Relaxed structures from a DFT study of these cases:
- MoO2Cl2 adsorbed on a full inhibitor layer of CF3COOH (bound by CF3COOH + OH* → C2O2F3* + H2O; 3.6 per nm²) on amorphous Al2O3 with 7.2 OH per nm²
- the reaction [C2F3O2]* + MoO2Cl2 → Cl* + [C2F3O2]MoO2Cl* at a full inhibitor layer of CF3COOH (bound by CF3COOH + OH* → C2O2F3* + H2O; 3.6 per nm²) on amorphous Al2O3 with 7.2 OH per nm²
- the reaction O-H* + MoO2Cl2 → O-MoO2Cl* + HCl at a full inhibitor layer of CF3COOH (bound by CF3COOH + OH* → C2O2F3* + H2O; 3.6 per nm²) on amorphous Al2O3 with 7.2 OH per nm²
- MoO2Cl2 adsorbed on a full inhibitor layer of CF3COOH (bound by CF3COOH + OH* → C2O2F3* + H2O; 3.6 per nm²), less one molecule per cell, on amorphous Al2O3 with 7.2 OH per nm²
- the reaction O-H* + MoO2Cl2 → O-MoO2Cl* + HCl at a full inhibitor layer of CF3COOH (bound by CF3COOH + OH* → C2O2F3* + H2O; 3.6 per nm²), less one molecule per cell, on amorphous Al2O3 with 7.2 OH per nm²
- the reaction [C2F3O2]* + MoO2Cl2 → Cl* + [C2F3O2]MoO2Cl* at a full inhibitor layer of CF3COOH (bound by CF3COOH + OH* → C2O2F3* + H2O; 3.6 per nm²), less one molecule per cell, on amorphous Al2O3 with 7.2 OH per nm²

They can include metastable forms and reference structures, such as a clean host or a free molecule. Learned potentials proposed many of the starting structures, and made any amorphous part.

A slab (Al36C6Cl2F9H11MoO66), relaxed in r2SCAN+rVV10 with the first 52 atoms held:
131
Lattice="10.3634 0 0 -0.0736 10.699 0 0 0 27.5" pbc="T T F"
H 0.559 4.656 6
H 9.607 0.713 6.199
H 5.632 10.403 6.731
O 0.467 5.129 6.829
O 9.748 10.666 6.761
H 9.216 6.821 7.071
O 5.081 10.394 7.52
H 5.85 3.325 7.611
H 1.074 0.032 7.696
O 8.667 6.339 7.703
O 9.895 2.857 7.856
O 7.309 9.059 7.923
O 7.394 1.112 8.008
O 5.21 2.731 8.013
O 2.407 3.369 8.13
Al 9.449 4.684 8.081
Al 1.776 5.05 8.104
O 2.843 6.349 8.106
Al 8.641 10.293 8.097
O 1.708 0.529 8.281
Al 1.059 2.227 8.485
Al 5.694 1.061 8.626
O 7.882 4.029 8.639
O 9.609 8.793 8.656
Al 8.473 2.212 8.85
Al 5.698 9.097 8.78
Al 8.071 7.672 8.858
O 3.776 9.044 9.201
Al 3.864 3.176 9.336
O 0.419 4.942 9.326
O 9.387 0.712 9.424
Al 3.141 7.388 9.432
O 4.031 1.361 9.509
O 6.329 7.542 9.528
Al 2.936 10.63 9.5
O 5.972 10.427 9.972
Al 6.879 4.149 10.114
O 0.801 2.328 10.245
O 5.134 4.168 10.174
Al 10.305 8.272 10.16
O 1.593 7.613 10.329
O 9.011 7.104 10.36
O 7.605 2.534 10.503
O 2.728 4.054 10.619
Al 0.226 0.58 10.739
O 4.096 6.629 10.674
Al 0.954 4.024 10.781
O 1.936 10.629 10.955
O 7.274 5.504 11.122
Al 5.875 6.843 11.183
O 9.971 9.604 11.252
Al 4.009 4.947 11.604
Al 5.906 10.125 11.639
Al 8.882 5.945 11.716
O 10.05 4.561 11.94
Al 8.049 1.821 12.111
Al 1.995 7.274 12.065
O 6.385 8.435 12.166
O 9.759 1.289 12.265
O 4.395 10.516 12.49
O 6.88 0.576 12.581
O 2.489 5.653 12.558
O 5.237 5.979 12.625
O 0.281 7.449 12.651
Al 2.546 10.404 12.679
O 4.516 3.587 12.784
Al 10.097 9.153 12.899
O 2.752 8.533 13.038
O 2.318 1.458 13.211
O 7.668 3.142 13.209
O 8.624 5.97 13.534
O 0.882 10.235 13.55
Al 0.442 1.217 13.84
Al 3.523 2.535 13.765
Al 6.033 3.345 13.773
Al 9.646 4.372 13.793
Al 7.077 8.432 13.829
Al 5.34 0.204 14.025
O 8.818 8.647 13.97
Al 2.277 5.401 14.29
Al 5.163 6.13 14.332
O 0.17 2.907 14.356
Al 10.008 7.029 14.411
O 5.081 1.892 14.482
O 0.576 5.507 14.487
O 6.56 9.892 14.729
H 1.621 3.358 14.769
O 2.585 3.706 14.763
O 6.515 7.128 14.842
O 6.029 4.687 14.917
O 3.512 6.574 14.861
Al 2.834 8.337 14.889
O 3.791 10.003 14.892
O 9.106 0.977 15.057
O 1.027 8.052 15.149
Al 7.583 5.636 15.348
O 8.733 4.242 15.411
O 1.479 1.011 15.701
Al 7.962 10.455 15.674
Al 9.309 2.612 15.782
H 3.633 10.369 15.775
O 9.007 6.843 15.979
H 0.81 8.439 16.037
H 8.777 7.834 16.259
O 8.666 9.194 16.635
O 3.114 8.405 16.742
C 1.256 1.607 16.762
O 7.008 0.576 16.982
O 0.269 2.346 17.046
O 8.049 2.537 17.21
O 7.339 5.621 17.249
F 3.296 0.651 17.511
C 7.229 1.67 17.557
Cl 0.747 5.543 17.633
O 1.121 8.953 17.622
H 8.875 9.278 17.568
C 2.297 8.609 17.702
C 2.318 1.507 17.876
Mo 8.885 5.926 18.034
F 2.879 2.702 18.076
F 5.955 3.192 18.847
O 8.786 7.426 18.753
C 6.44 1.952 18.856
F 1.797 1.078 19.02
F 5.441 1.095 19.02
C 2.934 8.371 19.092
F 3.411 7.12 19.171
F 3.958 9.216 19.289
Cl 8.819 4.539 19.795
F 7.281 1.821 19.892
F 2.051 8.547 20.07

A slab (Al36C6Cl2F9H11MoO66), relaxed in r2SCAN+rVV10 with the first 52 atoms held:
131
Lattice="10.3634 0 0 -0.0736 10.699 0 0 0 27.5" pbc="T T F"
H 0.559 4.656 6
H 9.607 0.713 6.199
H 5.632 10.403 6.731
O 0.467 5.129 6.829
O 9.748 10.666 6.761
H 9.216 6.821 7.071
O 5.081 10.394 7.52
H 5.85 3.325 7.611
H 1.074 0.032 7.696
O 8.667 6.339 7.703
O 9.895 2.857 7.856
O 7.309 9.059 7.923
O 7.394 1.112 8.008
O 5.21 2.731 8.013
O 2.407 3.369 8.13
Al 9.449 4.684 8.081
Al 1.776 5.05 8.104
O 2.843 6.349 8.106
Al 8.641 10.293 8.097
O 1.708 0.529 8.281
Al 1.059 2.227 8.485
Al 5.694 1.061 8.626
O 7.882 4.029 8.639
O 9.609 8.793 8.656
Al 8.473 2.212 8.85
Al 5.698 9.097 8.78
Al 8.071 7.672 8.858
O 3.776 9.044 9.201
Al 3.864 3.176 9.336
O 0.419 4.942 9.326
O 9.387 0.712 9.424
Al 3.141 7.388 9.432
O 4.031 1.361 9.509
O 6.329 7.542 9.528
Al 2.936 10.63 9.5
O 5.972 10.427 9.972
Al 6.879 4.149 10.114
O 0.801 2.328 10.245
O 5.134 4.168 10.174
Al 10.305 8.272 10.16
O 1.593 7.613 10.329
O 9.011 7.104 10.36
O 7.605 2.534 10.503
O 2.728 4.054 10.619
Al 0.226 0.58 10.739
O 4.096 6.629 10.674
Al 0.954 4.024 10.781
O 1.936 10.629 10.955
O 7.274 5.504 11.122
Al 5.875 6.843 11.183
O 9.971 9.604 11.252
Al 4.009 4.947 11.604
Al 5.916 10.125 11.638
Al 8.876 5.939 11.711
O 10.06 4.572 11.943
Al 8.055 1.819 12.105
Al 1.983 7.29 12.078
O 6.4 8.43 12.154
O 9.765 1.282 12.261
O 4.407 10.523 12.48
O 6.895 0.57 12.58
O 2.479 5.665 12.556
O 5.236 5.984 12.624
O 0.28 7.497 12.717
Al 2.56 10.414 12.685
O 4.52 3.597 12.786
Al 10.077 9.195 12.911
O 2.767 8.535 13.041
O 2.324 1.468 13.206
O 7.668 3.147 13.182
O 8.645 6.002 13.52
O 0.901 10.232 13.561
Al 0.447 1.218 13.842
Al 3.532 2.539 13.764
Al 6.046 3.354 13.77
Al 9.66 4.377 13.795
Al 7.062 8.437 13.822
Al 5.353 0.217 14.02
O 8.784 8.826 14.032
O 0.196 2.915 14.349
Al 2.292 5.403 14.288
Al 5.18 6.125 14.332
O 5.093 1.903 14.476
O 0.594 5.491 14.522
Al 10.045 7.021 14.462
O 6.539 9.882 14.723
H 1.628 3.361 14.76
O 2.598 3.708 14.768
O 6.52 7.133 14.837
O 6.058 4.695 14.91
O 3.531 6.567 14.868
Al 2.864 8.358 14.88
O 3.757 10.056 14.855
O 9.172 0.968 15.019
O 1.086 8.009 15.233
Al 7.641 5.663 15.331
O 8.712 4.216 15.375
Al 8.095 10.33 15.535
O 1.5 0.996 15.71
H 3.583 10.434 15.73
Al 9.322 2.609 15.769
O 8.991 6.81 15.93
H 0.995 7.934 16.217
H 8.808 7.725 16.313
O 3.282 8.474 16.702
O 8.777 9.221 16.694
C 1.26 1.575 16.774
O 7.098 0.494 16.886
O 0.302 2.358 17.04
O 8.067 2.49 17.191
O 7.096 5.555 17.257
F 3.46 1.008 17.452
C 7.271 1.572 17.482
H 8.504 9.272 17.611
C 2.703 7.963 17.721
O 1.537 7.617 17.837
C 2.231 1.276 17.937
F 5.555 2.837 18.501
F 4.689 6.956 18.527
F 1.812 0.187 18.6
C 6.411 1.832 18.739
Mo 7.901 5.923 18.729
F 2.333 2.285 18.795
Cl 9.912 5.001 18.831
O 8.043 7.583 18.864
C 3.686 7.785 18.903
F 5.724 0.76 19.106
F 4.24 8.953 19.254
F 7.207 2.194 19.758
F 3.102 7.256 19.974
Cl 6.702 5.254 20.478

A slab (Al36C6Cl2F9H11MoO66), relaxed in r2SCAN+rVV10 with the first 52 atoms held:
131
Lattice="10.3634 0 0 -0.0736 10.699 0 0 0 27.5" pbc="T T F"
H 0.559 4.656 6
H 9.607 0.713 6.199
H 5.632 10.403 6.731
O 0.467 5.129 6.829
O 9.748 10.666 6.761
H 9.216 6.821 7.071
O 5.081 10.394 7.52
H 5.85 3.325 7.611
H 1.074 0.032 7.696
O 8.667 6.339 7.703
O 9.895 2.857 7.856
O 7.309 9.059 7.923
O 7.394 1.112 8.008
O 5.21 2.731 8.013
O 2.407 3.369 8.13
Al 9.449 4.684 8.081
Al 1.776 5.05 8.104
O 2.843 6.349 8.106
Al 8.641 10.293 8.097
O 1.708 0.529 8.281
Al 1.059 2.227 8.485
Al 5.694 1.061 8.626
O 7.882 4.029 8.639
O 9.609 8.793 8.656
Al 8.473 2.212 8.85
Al 5.698 9.097 8.78
Al 8.071 7.672 8.858
O 3.776 9.044 9.201
Al 3.864 3.176 9.336
O 0.419 4.942 9.326
O 9.387 0.712 9.424
Al 3.141 7.388 9.432
O 4.031 1.361 9.509
O 6.329 7.542 9.528
Al 2.936 10.63 9.5
O 5.972 10.427 9.972
Al 6.879 4.149 10.114
O 0.801 2.328 10.245
O 5.134 4.168 10.174
Al 10.305 8.272 10.16
O 1.593 7.613 10.329
O 9.011 7.104 10.36
O 7.605 2.534 10.503
O 2.728 4.054 10.619
Al 0.226 0.58 10.739
O 4.096 6.629 10.674
Al 0.954 4.024 10.781
O 1.936 10.629 10.955
O 7.274 5.504 11.122
Al 5.875 6.843 11.183
O 9.971 9.604 11.252
Al 4.009 4.947 11.604
Al 5.901 10.123 11.639
Al 8.883 5.945 11.717
O 10.051 4.562 11.941
Al 8.046 1.821 12.114
Al 2 7.274 12.065
O 6.384 8.437 12.169
O 9.756 1.288 12.267
O 4.392 10.519 12.495
O 6.873 0.574 12.585
O 2.494 5.654 12.561
O 5.238 5.981 12.627
O 0.285 7.445 12.645
Al 2.545 10.408 12.675
O 4.517 3.586 12.785
Al 10.102 9.15 12.897
O 2.752 8.537 13.038
O 2.319 1.459 13.212
O 7.663 3.139 13.211
O 8.623 5.967 13.534
O 0.883 10.238 13.55
Al 0.439 1.219 13.843
Al 3.526 2.533 13.768
Al 6.032 3.346 13.777
Al 9.654 4.376 13.795
Al 7.083 8.434 13.831
Al 5.357 0.205 14.024
O 8.825 8.63 13.959
Al 2.279 5.405 14.294
Al 5.164 6.134 14.335
O 0.172 2.91 14.358
Al 10.004 7.033 14.406
O 5.084 1.891 14.485
O 0.577 5.511 14.487
O 6.579 9.894 14.735
H 1.629 3.36 14.777
O 2.591 3.709 14.767
O 6.517 7.13 14.844
O 6.026 4.69 14.921
O 3.514 6.58 14.866
Al 2.836 8.341 14.89
O 3.83 9.977 14.91
O 9.109 0.984 15.067
O 1.026 8.056 15.138
O 8.735 4.245 15.413
Al 7.583 5.638 15.352
O 1.479 1.013 15.702
Al 7.961 10.471 15.697
Al 9.315 2.619 15.787
H 3.716 10.313 15.811
O 9.008 6.847 15.981
H 0.802 8.453 16.02
H 8.774 7.829 16.261
O 8.663 9.208 16.65
C 1.262 1.61 16.762
O 3.08 8.413 16.758
O 6.986 0.604 16.978
O 0.278 2.354 17.048
O 8.061 2.544 17.224
O 7.343 5.623 17.255
F 3.287 0.632 17.522
H 9.116 9.328 17.49
C 7.224 1.69 17.561
Cl 0.754 5.547 17.631
O 1.078 8.982 17.601
C 2.25 8.628 17.703
C 2.321 1.501 17.88
Mo 8.891 5.922 18.04
F 2.897 2.69 18.076
O 8.795 7.417 18.764
C 6.435 1.979 18.86
F 5.972 3.227 18.857
F 1.79 1.085 19.024
F 5.42 1.14 19.017
C 2.86 8.39 19.108
F 3.331 7.138 19.2
F 3.882 9.232 19.325
Cl 8.832 4.531 19.798
F 7.271 1.826 19.898
F 1.957 8.571 20.068

A slab (Al36C6F9H11O64), relaxed in r2SCAN+rVV10 with the first 52 atoms held:
126
Lattice="10.3634 0 0 -0.0736 10.699 0 0 0 27.5" pbc="T T F"
H 0.559 4.656 6
H 9.607 0.713 6.199
H 5.632 10.403 6.731
O 0.467 5.129 6.829
O 9.748 10.666 6.761
H 9.216 6.821 7.071
O 5.081 10.394 7.52
H 5.85 3.325 7.611
H 1.074 0.032 7.696
O 8.667 6.339 7.703
O 9.895 2.857 7.856
O 7.309 9.059 7.923
O 7.394 1.112 8.008
O 5.21 2.731 8.013
O 2.407 3.369 8.13
Al 9.449 4.684 8.081
Al 1.776 5.05 8.104
O 2.843 6.349 8.106
Al 8.641 10.293 8.097
O 1.708 0.529 8.281
Al 1.059 2.227 8.485
Al 5.694 1.061 8.626
O 7.882 4.029 8.639
O 9.609 8.793 8.656
Al 8.473 2.212 8.85
Al 5.698 9.097 8.78
Al 8.071 7.672 8.858
O 3.776 9.044 9.201
Al 3.864 3.176 9.336
O 0.419 4.942 9.326
O 9.387 0.712 9.424
Al 3.141 7.388 9.432
O 4.031 1.361 9.509
O 6.329 7.542 9.528
Al 2.936 10.63 9.5
O 5.972 10.427 9.972
Al 6.879 4.149 10.114
O 0.801 2.328 10.245
O 5.134 4.168 10.174
Al 10.305 8.272 10.16
O 1.593 7.613 10.329
O 9.011 7.104 10.36
O 7.605 2.534 10.503
O 2.728 4.054 10.619
Al 0.226 0.58 10.739
O 4.096 6.629 10.674
Al 0.954 4.024 10.781
O 1.936 10.629 10.955
O 7.274 5.504 11.122
Al 5.875 6.843 11.183
O 9.971 9.604 11.252
Al 4.009 4.947 11.604
Al 5.886 10.123 11.639
Al 8.891 5.938 11.697
O 10.062 4.56 11.941
Al 8.03 1.813 12.111
Al 1.989 7.277 12.07
O 6.373 8.447 12.173
O 9.745 1.283 12.275
O 4.387 10.528 12.502
O 6.869 0.558 12.593
O 2.486 5.658 12.565
O 5.234 5.976 12.623
O 0.282 7.437 12.659
Al 2.541 10.414 12.68
O 4.501 3.598 12.798
Al 10.104 9.144 12.895
O 2.742 8.54 13.045
O 2.311 1.458 13.219
O 7.614 3.138 13.17
O 8.621 5.946 13.494
O 0.878 10.233 13.561
Al 3.512 2.537 13.773
Al 6.016 3.357 13.788
Al 9.686 4.366 13.786
Al 7.081 8.49 13.839
Al 0.425 1.209 13.863
O 8.822 8.629 13.941
Al 5.367 0.221 14.029
Al 2.266 5.412 14.295
Al 5.147 6.156 14.328
O 0.197 2.911 14.353
O 5.071 1.904 14.492
O 0.566 5.523 14.523
Al 9.973 7.054 14.458
H 1.613 3.362 14.76
O 2.581 3.718 14.767
O 6.503 7.151 14.795
O 6.592 9.932 14.779
O 6.049 4.727 14.926
O 3.5 6.59 14.875
Al 2.819 8.354 14.895
O 3.831 9.981 14.909
O 9.138 0.999 15.122
Al 7.661 5.662 15.103
O 1.009 8.056 15.173
O 8.681 4.205 15.337
O 1.506 1.019 15.727
Al 9.347 2.654 15.82
H 3.723 10.321 15.809
Al 7.961 10.506 15.779
O 8.88 6.756 15.92
H 0.794 8.454 16.055
H 8.636 7.617 16.347
C 1.327 1.679 16.758
O 3.069 8.45 16.763
O 8.605 9.24 16.76
O 6.963 0.726 16.985
O 0.376 2.471 17.022
O 8.169 2.581 17.297
H 9.364 9.362 17.339
F 3.363 0.719 17.531
C 7.258 1.786 17.588
O 1.07 9.01 17.623
C 2.258 8.7 17.713
C 2.39 1.589 17.873
F 2.957 2.782 18.058
F 5.73 3.298 18.537
C 6.414 2.182 18.82
F 1.856 1.181 19.021
C 2.9 8.545 19.114
F 5.558 1.227 19.163
F 4.056 9.216 19.192
F 3.16 7.245 19.333
F 7.223 2.426 19.851
F 2.093 8.98 20.075

A slab (Al36C6Cl2F9H11MoO66), relaxed in r2SCAN+rVV10 with the first 52 atoms held:
131
Lattice="10.3634 0 0 -0.0736 10.699 0 0 0 27.5" pbc="T T F"
H 0.559 4.656 6
H 9.607 0.713 6.199
H 5.632 10.403 6.731
O 0.467 5.129 6.829
O 9.748 10.666 6.761
H 9.216 6.821 7.071
O 5.081 10.394 7.52
H 5.85 3.325 7.611
H 1.074 0.032 7.696
O 8.667 6.339 7.703
O 9.895 2.857 7.856
O 7.309 9.059 7.923
O 7.394 1.112 8.008
O 5.21 2.731 8.013
O 2.407 3.369 8.13
Al 9.449 4.684 8.081
Al 1.776 5.05 8.104
O 2.843 6.349 8.106
Al 8.641 10.293 8.097
O 1.708 0.529 8.281
Al 1.059 2.227 8.485
Al 5.694 1.061 8.626
O 7.882 4.029 8.639
O 9.609 8.793 8.656
Al 8.473 2.212 8.85
Al 5.698 9.097 8.78
Al 8.071 7.672 8.858
O 3.776 9.044 9.201
Al 3.864 3.176 9.336
O 0.419 4.942 9.326
O 9.387 0.712 9.424
Al 3.141 7.388 9.432
O 4.031 1.361 9.509
O 6.329 7.542 9.528
Al 2.936 10.63 9.5
O 5.972 10.427 9.972
Al 6.879 4.149 10.114
O 0.801 2.328 10.245
O 5.134 4.168 10.174
Al 10.305 8.272 10.16
O 1.593 7.613 10.329
O 9.011 7.104 10.36
O 7.605 2.534 10.503
O 2.728 4.054 10.619
Al 0.226 0.58 10.739
O 4.096 6.629 10.674
Al 0.954 4.024 10.781
O 1.936 10.629 10.955
O 7.274 5.504 11.122
Al 5.875 6.843 11.183
O 9.971 9.604 11.252
Al 4.009 4.947 11.604
Al 5.908 10.121 11.638
Al 8.886 5.947 11.717
O 10.053 4.562 11.941
Al 8.056 1.813 12.1
Al 1.982 7.265 12.072
O 6.395 8.437 12.17
O 9.768 1.288 12.268
O 4.402 10.508 12.503
O 6.891 0.563 12.582
O 2.485 5.653 12.58
O 5.23 5.987 12.624
O 0.265 7.431 12.648
Al 2.552 10.405 12.664
O 4.524 3.577 12.765
Al 10.116 9.142 12.896
O 2.74 8.538 13.036
O 2.336 1.451 13.205
O 7.671 3.137 13.178
O 8.604 5.949 13.535
O 0.893 10.233 13.556
Al 6.041 3.334 13.747
Al 0.467 1.22 13.84
Al 3.535 2.536 13.764
Al 9.659 4.353 13.785
Al 7.095 8.442 13.83
Al 5.372 0.198 14.031
O 8.835 8.645 13.966
O 0.233 2.919 14.347
Al 2.258 5.416 14.323
Al 5.163 6.135 14.333
O 5.096 1.887 14.465
O 0.546 5.521 14.513
Al 9.941 7.045 14.451
H 1.631 3.36 14.74
O 6.629 9.911 14.745
O 2.602 3.717 14.753
O 6.516 7.137 14.835
O 6.048 4.687 14.874
O 3.516 6.588 14.874
Al 2.843 8.337 14.882
O 3.904 9.924 14.927
O 9.211 1.003 15.079
O 1.022 8.029 15.136
Al 7.633 5.592 15.263
O 8.72 4.175 15.379
O 1.586 1.011 15.711
Al 7.999 10.544 15.668
Al 9.425 2.637 15.837
H 3.867 10.197 15.856
O 8.896 6.811 15.98
H 0.837 8.394 16.031
C 1.419 1.671 16.744
O 8.845 9.407 16.747
O 3.035 8.464 16.76
O 7.016 0.703 16.894
O 0.445 2.428 17.025
H 0.082 5.759 16.96
H 9.793 9.487 16.97
O 8.273 2.492 17.34
F 3.589 0.95 17.406
Mo 7.978 7.689 17.542
C 7.353 1.699 17.59
Cl 6.928 5.551 17.634
O 1.033 9.064 17.572
Cl 1.152 5.59 17.67
O 6.539 8.563 17.683
C 2.214 8.718 17.693
C 2.498 1.613 17.845
F 2.869 2.839 18.194
F 5.542 2.84 18.538
F 2.035 0.979 18.923
C 6.512 1.971 18.857
O 8.798 7.727 19.002
C 2.824 8.566 19.109
F 5.956 0.854 19.309
F 3.334 7.338 19.258
F 3.819 9.45 19.269
F 7.265 2.505 19.811
F 1.915 8.77 20.053

A slab (Al36C6ClF9H10MoO66), relaxed in r2SCAN+rVV10 with the first 52 atoms held:
129
Lattice="10.3634 0 0 -0.0736 10.699 0 0 0 27.5" pbc="T T F"
H 0.559 4.656 6
H 9.607 0.713 6.199
H 5.632 10.403 6.731
O 0.467 5.129 6.829
O 9.748 10.666 6.761
H 9.216 6.821 7.071
O 5.081 10.394 7.52
H 5.85 3.325 7.611
H 1.074 0.032 7.696
O 8.667 6.339 7.703
O 9.895 2.857 7.856
O 7.309 9.059 7.923
O 7.394 1.112 8.008
O 5.21 2.731 8.013
O 2.407 3.369 8.13
Al 9.449 4.684 8.081
Al 1.776 5.05 8.104
O 2.843 6.349 8.106
Al 8.641 10.293 8.097
O 1.708 0.529 8.281
Al 1.059 2.227 8.485
Al 5.694 1.061 8.626
O 7.882 4.029 8.639
O 9.609 8.793 8.656
Al 8.473 2.212 8.85
Al 5.698 9.097 8.78
Al 8.071 7.672 8.858
O 3.776 9.044 9.201
Al 3.864 3.176 9.336
O 0.419 4.942 9.326
O 9.387 0.712 9.424
Al 3.141 7.388 9.432
O 4.031 1.361 9.509
O 6.329 7.542 9.528
Al 2.936 10.63 9.5
O 5.972 10.427 9.972
Al 6.879 4.149 10.114
O 0.801 2.328 10.245
O 5.134 4.168 10.174
Al 10.305 8.272 10.16
O 1.593 7.613 10.329
O 9.011 7.104 10.36
O 7.605 2.534 10.503
O 2.728 4.054 10.619
Al 0.226 0.58 10.739
O 4.096 6.629 10.674
Al 0.954 4.024 10.781
O 1.936 10.629 10.955
O 7.274 5.504 11.122
Al 5.875 6.843 11.183
O 9.971 9.604 11.252
Al 4.009 4.947 11.604
Al 5.904 10.118 11.638
Al 8.885 5.948 11.719
O 10.059 4.568 11.946
Al 8.05 1.813 12.101
Al 1.981 7.272 12.071
O 6.394 8.438 12.173
O 9.763 1.287 12.268
O 4.401 10.511 12.505
O 6.888 0.559 12.584
O 2.481 5.656 12.568
O 5.227 5.985 12.623
O 0.27 7.434 12.66
Al 2.55 10.408 12.666
O 4.518 3.579 12.767
Al 10.115 9.142 12.897
O 2.742 8.54 13.04
O 2.333 1.451 13.211
O 7.657 3.136 13.171
O 8.613 5.953 13.537
O 0.892 10.235 13.56
Al 6.036 3.338 13.749
Al 0.457 1.222 13.838
Al 3.533 2.535 13.766
Al 9.668 4.367 13.793
Al 7.095 8.448 13.836
Al 5.381 0.202 14.029
O 8.835 8.656 13.969
O 0.24 2.926 14.338
Al 2.261 5.413 14.3
Al 5.16 6.136 14.331
O 5.094 1.888 14.466
O 0.558 5.525 14.542
Al 9.948 7.047 14.475
H 1.62 3.362 14.72
O 2.598 3.718 14.75
O 6.504 7.141 14.827
O 6.637 9.92 14.754
O 6.043 4.69 14.877
O 3.509 6.583 14.875
Al 2.845 8.338 14.884
O 3.915 9.919 14.931
O 9.226 1.014 15.089
O 1.028 8.034 15.154
Al 7.63 5.598 15.266
O 8.71 4.173 15.368
O 1.586 1.021 15.736
Al 8.013 10.548 15.674
Al 9.439 2.654 15.841
H 3.901 10.18 15.864
O 8.869 6.836 15.963
H 0.842 8.397 16.05
C 1.449 1.728 16.74
O 3.049 8.463 16.768
O 8.862 9.418 16.756
O 7.032 0.719 16.9
O 0.494 2.518 17.005
H 9.806 9.511 16.981
F 3.639 1.046 17.374
O 8.318 2.484 17.362
Mo 8.017 7.673 17.548
C 7.387 1.701 17.605
Cl 6.944 5.545 17.642
O 1.044 9.038 17.596
O 6.582 8.553 17.709
C 2.238 8.737 17.705
C 2.544 1.689 17.828
F 2.897 2.919 18.182
F 5.596 2.853 18.583
F 2.103 1.037 18.906
C 6.56 1.969 18.882
O 8.872 7.711 18.992
C 2.868 8.637 19.116
F 3.946 9.424 19.199
F 5.994 0.855 19.328
F 3.253 7.371 19.334
F 7.329 2.483 19.835
F 2.006 8.988 20.061

A slab (Al36C6F9H11O64), relaxed in r2SCAN+rVV10 with the first 52 atoms held:
126
Lattice="10.3634 0 0 -0.0736 10.699 0 0 0 27.5" pbc="T T F"
H 0.559 4.656 6
H 9.607 0.713 6.199
H 5.632 10.403 6.731
O 0.467 5.129 6.829
O 9.748 10.666 6.761
H 9.216 6.821 7.071
O 5.081 10.394 7.52
H 5.85 3.325 7.611
H 1.074 0.032 7.696
O 8.667 6.339 7.703
O 9.895 2.857 7.856
O 7.309 9.059 7.923
O 7.394 1.112 8.008
O 5.21 2.731 8.013
O 2.407 3.369 8.13
Al 9.449 4.684 8.081
Al 1.776 5.05 8.104
O 2.843 6.349 8.106
Al 8.641 10.293 8.097
O 1.708 0.529 8.281
Al 1.059 2.227 8.485
Al 5.694 1.061 8.626
O 7.882 4.029 8.639
O 9.609 8.793 8.656
Al 8.473 2.212 8.85
Al 5.698 9.097 8.78
Al 8.071 7.672 8.858
O 3.776 9.044 9.201
Al 3.864 3.176 9.336
O 0.419 4.942 9.326
O 9.387 0.712 9.424
Al 3.141 7.388 9.432
O 4.031 1.361 9.509
O 6.329 7.542 9.528
Al 2.936 10.63 9.5
O 5.972 10.427 9.972
Al 6.879 4.149 10.114
O 0.801 2.328 10.245
O 5.134 4.168 10.174
Al 10.305 8.272 10.16
O 1.593 7.613 10.329
O 9.011 7.104 10.36
O 7.605 2.534 10.503
O 2.728 4.054 10.619
Al 0.226 0.58 10.739
O 4.096 6.629 10.674
Al 0.954 4.024 10.781
O 1.936 10.629 10.955
O 7.274 5.504 11.122
Al 5.875 6.843 11.183
O 9.971 9.604 11.252
Al 4.009 4.947 11.604
Al 5.885 10.131 11.645
Al 8.887 5.932 11.691
O 10.063 4.562 11.937
Al 8.042 1.809 12.107
Al 1.992 7.287 12.078
O 6.378 8.448 12.177
O 9.759 1.282 12.277
O 4.384 10.529 12.523
O 6.888 0.556 12.574
O 2.488 5.664 12.562
O 5.238 5.974 12.619
O 0.286 7.454 12.673
Al 2.536 10.412 12.667
O 4.505 3.597 12.806
Al 10.096 9.156 12.899
O 2.735 8.549 13.064
O 2.329 1.444 13.234
O 7.634 3.141 13.167
O 8.628 5.955 13.489
O 0.883 10.23 13.561
Al 3.53 2.525 13.79
Al 6.03 3.342 13.783
Al 9.691 4.361 13.778
Al 7.087 8.492 13.842
Al 0.435 1.204 13.877
O 8.834 8.648 13.979
Al 5.355 0.186 14.065
O 0.209 2.913 14.346
Al 2.277 5.405 14.293
Al 5.161 6.147 14.322
Al 9.985 7.047 14.444
O 5.095 1.889 14.485
O 0.574 5.518 14.511
H 1.617 3.358 14.748
O 2.587 3.711 14.768
O 6.514 7.149 14.799
O 6.639 9.95 14.766
O 6.067 4.72 14.917
O 3.517 6.572 14.873
Al 2.857 8.347 14.919
O 4.008 9.82 14.99
O 9.162 0.997 15.113
Al 7.672 5.659 15.098
O 1.023 8.045 15.193
O 8.695 4.206 15.331
O 1.488 1.017 15.715
Al 9.359 2.655 15.815
Al 8.014 10.481 15.76
O 8.902 6.747 15.916
H 4.321 9.836 15.944
H 0.846 8.223 16.127
H 8.673 7.617 16.33
C 1.347 1.705 16.735
O 2.869 8.304 16.811
O 8.692 9.228 16.765
O 7.063 0.664 17.033
O 0.393 2.487 17.017
F 3.66 1.555 17.156
O 8.161 2.595 17.278
O 4.686 9.445 17.47
C 7.292 1.764 17.592
C 3.709 8.734 17.672
H 8.458 9.262 17.696
C 2.476 1.597 17.782
F 2.328 0.454 18.478
F 5.671 3.223 18.476
F 2.483 2.611 18.635
C 6.412 2.155 18.802
C 3.419 8.237 19.106
F 5.61 1.169 19.176
F 3.789 6.946 19.207
F 2.113 8.313 19.394
F 7.198 2.485 19.831
F 4.092 8.936 20.015
